Relaxed surfaces of Bi12SnO20 (I23)

Miller indices refer to the conventional cell with roughly a = 10.2 Å. A slab's termination, or an adsorbate's site, needn't be the most stable one. Unless it was free, the lattice is the bulk crystal's, which may come from another functional.

A (111) slab (36 Bi, 60 O and 3 Sn atoms), relaxed in r2SCAN with the first 33 atoms held:
99
Lattice="14.5095 0 0 7.2547 12.5656 0 0 0 22.4985" pbc="T T F"
O 7.281 4.213 6.066
O 16.003 4.3 6.093
O 10.201 9.152 6.118
O 17.322 11.718 6.128
Bi 13.372 3.508 6.224
Bi 19.292 9.835 6.248
Bi 10.863 11.827 6.233
O 1.641 0.97 6.395
O 12.859 0.958 6.402
O 7.275 10.677 6.394
O 13.523 5.648 6.58
O 14.499 8.385 6.627
O 17.359 8.902 6.579
O 12.624 10.599 6.584
Sn 14.508 0.012 6.874
Bi 6.391 2.325 6.898
Bi 9.385 4.377 6.932
Bi 6.069 5.896 6.913
Bi 15.393 6.35 7.01
Bi 12.294 8.63 7.01
Bi 15.821 10.172 7.018
Bi 10.866 0.419 7.512
O 4.574 0.587 7.499
Bi 2.174 2.966 7.477
O 11.713 3.68 7.477
O 5.099 3.897 7.524
Bi 8.711 9.232 7.501
O 8.639 2.487 7.566
O 8.061 6.244 7.616
O 5.448 8.365 7.555
O 14.541 3.08 8.002
O 9.893 11.043 8.022
O 19.113 11.073 8.028
Bi 18.21 7.74 8.84
Bi 12.202 5.524 8.908
Bi 13.222 11.873 8.901
O 7.261 12.472 8.874
O 5.353 6.135 8.991
O 14.477 6.525 9.044
O 6.562 1.61 9.054
O 9.818 4.807 9.085
O 17.18 4.764 9.058
O 9.96 7.956 9.129
O 12.932 9.176 9.091
O 16.016 9.54 9.061
O 9.18 0.074 9.253
Bi 20.515 10.643 9.713
Bi 8.495 2.117 9.768
Bi 4.745 4.227 9.755
Bi 8.489 6.276 9.791
Bi 9.589 12.408 9.751
Bi 13.426 2.212 9.853
Sn 14.636 8.337 9.878
O 19.037 8.929 10.325
O 11.701 11.952 10.324
O 12.938 4.236 10.357
O 7.043 4.355 10.367
O 15.326 2.342 10.72
O 8.937 10.649 10.717
O 19.327 12.01 10.73
O 11.862 6.756 10.843
O 16.43 7.522 10.77
Bi 10.942 8.728 10.842
O 14.416 11.538 10.871
Bi 16.196 5.142 10.998
Bi 16.616 11.319 10.955
O 3.94 5.648 11.374
O 14.059 8.521 11.766
Bi 4.805 1.391 11.9
Bi 5.747 7.72 11.854
O 9.259 7.867 11.996
O 9.935 0.516 12.089
O 12.715 2.035 12.157
O 7.825 2.304 12.197
O 6.467 9.773 12.245
O 2.787 0.656 12.323
Bi 10.768 3.41 12.307
O 2.658 3.573 12.35
Sn 7.113 4.203 12.38
O 8.97 4.988 12.434
O 7.286 12.45 12.508
Bi 13.046 6.51 12.583
Bi 12.329 0.082 12.717
Bi 1.207 1.976 12.748
Bi 8.294 10.613 12.713
Bi 13.621 10.831 12.727
Bi 16.638 8.118 12.832
O 5.363 3.319 12.969
O 6.244 5.818 13.179
O 16.325 6.136 13.219
O 18.718 7.845 13.2
O 15.589 11.177 13.234
O 5.797 0.275 13.287
O 11.456 5.142 13.346
Bi 4.015 5.045 13.444
O 11.675 7.812 13.419
Bi 9.828 6.657 13.643
Bi 8.631 1.021 13.7
O 10.218 2.442 14.044

A (111) slab with NH3 added as an adsorbate (36 Bi, 3 H, 1 N, 60 O and 3 Sn atoms), relaxed in r2SCAN with the first 33 atoms held:
103
Lattice="14.5095 0 0 7.2547 12.5656 0 0 0 22.4985" pbc="T T F"
O 10.038 2.504 6.066
O 7.02 6.191 6.229
O 5.493 3.238 6.275
Bi 8.516 1.029 6.413
Bi 3.78 5.129 6.42
Bi 9.653 6.64 6.437
O 16.36 6.274 6.48
O 11.631 7.778 6.475
O 15.592 11.135 6.547
O 5.844 0.187 6.6
O 11.349 5.064 6.739
O 4.382 7.382 6.706
Sn 6.999 4.339 7.11
Bi 13.71 10.786 7.187
Bi 1.14 1.962 7.339
Bi 12.931 6.436 7.272
Bi 16.873 8.058 7.337
Bi 8.348 10.635 7.338
Bi 12.276 0.067 7.369
O 2.844 0.837 7.583
O 6.493 9.836 7.63
O 7.317 12.562 7.612
Bi 4.951 1.6 7.769
O 12.648 2.03 7.838
Bi 10.737 3.354 7.829
O 2.765 3.9 7.846
O 8.811 5.007 7.844
Bi 6.129 7.522 7.818
O 7.515 2.463 7.891
O 9.191 8.095 7.929
O 9.854 0.503 7.984
O 5.465 5.211 8.174
O 14.548 8.306 8.215
O 11.972 6.841 9.125
O 17.143 6.93 9.118
Bi 16.637 11.188 9.118
O 14.492 11.506 9.055
Bi 10.894 8.743 9.205
O 15.345 2.439 9.337
Bi 15.98 5.077 9.252
O 8.988 10.685 9.31
O 19.313 11.99 9.33
O 11.735 12.01 9.557
O 12.895 4.215 9.678
O 19.098 8.968 9.698
Bi 8.347 2.364 10.128
Bi 13.435 2.182 10.202
Sn 14.492 8.309 10.168
Bi 20.564 10.542 10.181
Bi 9.682 12.474 10.226
Bi 4.942 4.184 10.251
O 7.266 4.162 10.253
Bi 8.412 6.099 10.272
O 15.996 9.4 10.793
O 6.558 1.561 10.948
O 2.707 4.639 10.877
O 9.928 4.793 10.926
O 9.934 7.937 10.882
O 12.835 9.077 10.942
O 14.745 6.529 11.006
O 7.313 12.558 10.989
Bi 12.091 5.445 11.141
O 5.393 6.079 11.076
Bi 13.155 11.954 11.059
O 16.548 12.08 11.053
Bi 18.285 7.785 11.189
O 9.799 11.057 11.907
O 14.588 2.97 11.968
O 19.419 11.204 11.991
Bi 11.025 0.499 12.252
O 4.451 0.502 12.358
O 8.656 2.532 12.37
O 8.035 6.106 12.434
Bi 2.181 2.899 12.535
O 11.841 3.66 12.488
O 5.257 3.783 12.492
O 5.54 8.37 12.546
Bi 8.723 9.225 12.464
Bi 15.934 10.529 12.761
Sn 14.492 0.018 12.964
Bi 6.549 2.246 13.141
Bi 15.421 6.475 13.095
Bi 12.429 8.61 13.062
O 17.526 9.238 13.063
Bi 9.43 4.291 13.235
Bi 6.098 5.759 13.19
O 13.562 5.651 13.44
O 14.565 8.446 13.354
O 12.627 10.64 13.366
O 1.617 0.937 13.541
O 12.898 0.997 13.545
O 7.271 10.709 13.563
Bi 19.463 9.975 13.746
Bi 10.781 11.715 13.739
Bi 13.544 3.491 13.797
O 17.371 12.057 13.776
O 15.902 4.167 13.93
O 10.18 9.332 13.877
O 7.354 4.086 14.092
H 9.821 1.342 14.801
N 9.911 2.306 15.146
H 10.775 2.324 15.678
H 9.158 2.461 15.809

A (111) slab with NH3 added as an adsorbate (36 Bi, 3 H, 1 N, 60 O and 3 Sn atoms), relaxed in r2SCAN with the first 33 atoms held:
103
Lattice="14.5095 0 0 7.2547 12.5656 0 0 0 22.4985" pbc="T T F"
O 10.038 2.504 6.066
O 7.02 6.191 6.229
O 5.493 3.238 6.275
Bi 8.516 1.029 6.413
Bi 3.78 5.129 6.42
Bi 9.653 6.64 6.437
O 16.36 6.274 6.48
O 11.631 7.778 6.475
O 15.592 11.135 6.547
O 5.844 0.187 6.6
O 11.349 5.064 6.739
O 4.382 7.382 6.706
Sn 6.999 4.339 7.11
Bi 13.71 10.786 7.187
Bi 1.14 1.962 7.339
Bi 12.931 6.436 7.272
Bi 16.873 8.058 7.337
Bi 8.348 10.635 7.338
Bi 12.276 0.067 7.369
O 2.844 0.837 7.583
O 6.493 9.836 7.63
O 7.317 12.562 7.612
Bi 4.951 1.6 7.769
O 12.648 2.03 7.838
Bi 10.737 3.354 7.829
O 2.765 3.9 7.846
O 8.811 5.007 7.844
Bi 6.129 7.522 7.818
O 7.515 2.463 7.891
O 9.191 8.095 7.929
O 9.854 0.503 7.984
O 5.465 5.211 8.174
O 14.548 8.306 8.215
O 12.002 6.848 9.14
O 17.135 6.904 9.105
O 14.46 11.516 9.066
Bi 15.954 5.068 9.23
Bi 10.899 8.74 9.226
Bi 16.632 11.286 9.189
O 15.331 2.417 9.342
O 8.997 10.678 9.314
O 19.298 11.97 9.317
O 19.086 8.901 9.61
O 11.74 12.065 9.606
O 12.907 4.193 9.7
Bi 13.416 2.147 10.21
Bi 8.371 2.327 10.184
Bi 4.973 4.161 10.219
Bi 8.383 6.128 10.221
Sn 14.444 8.349 10.166
Bi 20.506 10.495 10.199
Bi 9.657 12.462 10.228
O 7.228 4.175 10.295
O 17.159 4.643 10.882
O 9.903 7.911 10.865
O 12.832 9.184 10.917
O 15.93 9.428 10.936
O 16.444 12.464 10.911
O 6.547 1.575 10.971
O 9.875 4.831 10.967
O 5.344 6.085 11.035
O 14.685 6.554 10.986
O 7.301 12.51 10.997
Bi 18.273 7.729 11.125
Bi 13.201 11.909 11.052
Bi 12.131 5.439 11.164
O 9.85 11.06 11.936
O 19.231 11.113 11.909
O 14.587 2.923 11.969
Bi 10.886 0.408 12.361
O 8.643 2.565 12.43
O 7.97 6.156 12.408
O 4.555 0.547 12.481
Bi 2.199 2.916 12.481
O 11.83 3.632 12.47
O 5.176 3.797 12.488
O 5.441 8.411 12.455
Bi 8.678 9.26 12.473
Sn 0.009 0.006 12.972
Bi 15.75 10.176 13.001
Bi 6.478 2.247 13.128
Bi 9.304 4.442 13.141
Bi 15.422 6.386 13.063
Bi 6.009 5.777 13.171
Bi 12.294 8.56 13.151
O 13.55 5.595 13.395
O 17.371 8.943 13.351
O 12.59 10.584 13.436
O 1.667 0.908 13.52
O 12.918 0.98 13.521
O 14.503 8.37 13.487
O 7.261 10.699 13.554
Bi 19.262 9.961 13.739
Bi 13.494 3.406 13.769
O 17.438 11.695 13.793
Bi 10.792 11.78 13.754
O 15.94 4.183 13.889
O 10.107 9.23 13.927
O 7.284 4.175 14.042
N 12.209 8.486 15.696
H 11.219 8.685 15.813
H 12.753 9.28 16.008
H 12.473 7.676 16.243
